Relaxed crystal structures

Rh4SnBi (Pmn21), relaxed in r2SCAN+rVV10:
{"group": "Pmn2_1", "cell": {"a": 4.246, "b": 5.687, "c": 8.075}, "sites": [["Sn", "2a", 0, 0.0523, 0.105], ["Bi", "2a", 0, 0.552, 0.3993], ["Rh", "2a", 0, 0.5932, 0.0712], ["Rh", "2a", 0, 0.0821, 0.4325], ["Rh", "2a", 0, 0.711, 0.7184], ["Rh", "2a", 0, 0.1988, 0.7827]]}

Ni3SnBi (Pnma), relaxed in r2SCAN+rVV10:
{"group": "Pnma", "cell": {"a": 7.127, "b": 5.287, "c": 8.238}, "sites": [["Ni", "8d", 0.2393, 0.0078, 0.1199], ["Ni", "4c", 0.9073, 0.25, 0.1352], ["Sn", "4c", 0.5605, 0.25, 0.0915], ["Bi", "4c", 0.592, 0.25, 0.6417]]}

Rh3SnBi2 (P6/mmm), relaxed in r2SCAN+rVV10:
{"group": "P6/mmm", "cell": {"a": 5.605, "c": 4.552}, "sites": [["Rh", "3f", 0.5, 0, 0], ["Sn", "1a", 0, 0, 0], ["Bi", "2d", "1/3", "2/3", 0.5]]}

Rh3Pb2Sn (P6/mmm), relaxed in r2SCAN+rVV10:
{"group": "P6/mmm", "cell": {"a": 5.599, "c": 4.469}, "sites": [["Rh", "3f", 0.5, 0, 0], ["Sn", "1a", 0, 0, 0], ["Pb", "2d", "1/3", "2/3", 0.5]]}

Rh3SnBi (Pnma), relaxed in r2SCAN:
{"group": "Pnma", "cell": {"a": 7.362, "b": 5.64, "c": 8.731}, "sites": [["Rh", "8d", 0.2504, 0.0023, 0.1134], ["Rh", "4c", 0.9069, 0.25, 0.1372], ["Sn", "4c", 0.559, 0.25, 0.0912], ["Bi", "4c", 0.5952, 0.25, 0.64]]}

Mn3SnBi (Pnma), relaxed in r2SCAN+rVV10:
{"group": "Pnma", "cell": {"a": 7.805, "b": 5.705, "c": 8.819}, "sites": [["Mn", "8d", 0.2368, 0.008, 0.1253], ["Mn", "4c", 0.9028, 0.25, 0.1341], ["Sn", "4c", 0.5581, 0.25, 0.0873], ["Bi", "4c", 0.59, 0.25, 0.6395]]}

Mn4SnBi3 (P63/mmc), relaxed in r2SCAN+rVV10:
{"group": "P6_3/mmc", "cell": {"a": 8.444, "c": 5.956}, "sites": [["Mn", "2a", 0, 0, 0], ["Mn", "6g", 0.5, 0, 0], ["Sn", "2c", "1/3", "2/3", 0.25], ["Bi", "6h", 0.8326, 0.6652, 0.25]]}

Co3SnBi (Pnma), relaxed in r2SCAN+rVV10:
{"group": "Pnma", "cell": {"a": 7.095, "b": 5.311, "c": 8.43}, "sites": [["Co", "8d", 0.2238, 0.0115, 0.1169], ["Co", "4c", 0.9108, 0.25, 0.1241], ["Sn", "4c", 0.551, 0.25, 0.0952], ["Bi", "4c", 0.6052, 0.25, 0.6551]]}
